Relaxed crystal structures

CaSn2Sb2 (R-3m), relaxed in r2SCAN:
{"group": "R-3m", "cell": {"a": 4.436, "c": 27.32}, "sites": [["Ca", "3a", 0, 0, 0], ["Sn", "6c", 0, 0, 0.2067], ["Sb", "6c", 0, 0, 0.4054]]}

CaSn2Bi2 (R-3m), relaxed in r2SCAN:
{"group": "R-3m", "cell": {"a": 4.537, "c": 27.45}, "sites": [["Ca", "3a", 0, 0, 0], ["Sn", "6c", 0, 0, 0.2047], ["Bi", "6c", 0, 0, 0.4055]]}

CaPb2Sb2 (R-3m), relaxed in r2SCAN:
{"group": "R-3m", "cell": {"a": 4.515, "c": 28.612}, "sites": [["Ca", "3a", 0, 0, 0], ["Pb", "6c", 0, 0, 0.2122], ["Sb", "6c", 0, 0, 0.4002]]}

Ca3Pb6Sb6H (Cm), no spin, relaxed in r2SCAN:
{"group": "Cm", "cell": {"a": 7.719, "b": 13.397, "c": 10.177, "beta": 104.59}, "sites": [["Ca", "2a", 0, 0, 0], ["Ca", "4b", 0.068, 0.3553, 0.9989], ["Pb", "2a", 0.2293, 0, 0.6347], ["Pb", "2a", 0.8297, 0, 0.3461], ["Pb", "4b", 0.2704, 0.321, 0.6363], ["Pb", "4b", 0.3353, 0.1664, 0.3689], ["Sb", "2a", 0.4305, 0, 0.2046], ["Sb", "2a", 0.6266, 0, 0.7484], ["Sb", "4b", 0.1494, 0.1664, 0.812], ["Sb", "4b", 0.4559, 0.3238, 0.2027], ["H", "2a", 0.7222, 0, 0.0334]]}

CaPb2Bi2 (R-3m), relaxed in r2SCAN:
{"group": "R-3m", "cell": {"a": 4.628, "c": 28.373}, "sites": [["Ca", "3a", 0, 0, 0], ["Pb", "6c", 0, 0, 0.2101], ["Bi", "6c", 0, 0, 0.4005]]}

CaPb2Bi2 (R-3m), relaxed in PBEsol:
{"group": "R-3m", "cell": {"a": 4.608, "c": 27.329}, "sites": [["Ca", "3a", 0, 0, 0], ["Pb", "6c", 0, 0, 0.2077], ["Bi", "6c", 0, 0, 0.4011]]}

CaTl2Sb2 (R-3m), relaxed in r2SCAN:
{"group": "R-3m", "cell": {"a": 4.615, "c": 27.801}, "sites": [["Ca", "3a", 0, 0, 0], ["Tl", "6c", 0, 0, 0.4476], ["Sb", "6c", 0, 0, 0.266]]}

YPb2Sb2 (R-3m), relaxed in r2SCAN:
{"group": "R-3m", "cell": {"a": 4.601, "c": 27.56}, "sites": [["Y", "3a", 0, 0, 0], ["Pb", "6c", 0, 0, 0.2153], ["Sb", "6c", 0, 0, 0.3957]]}
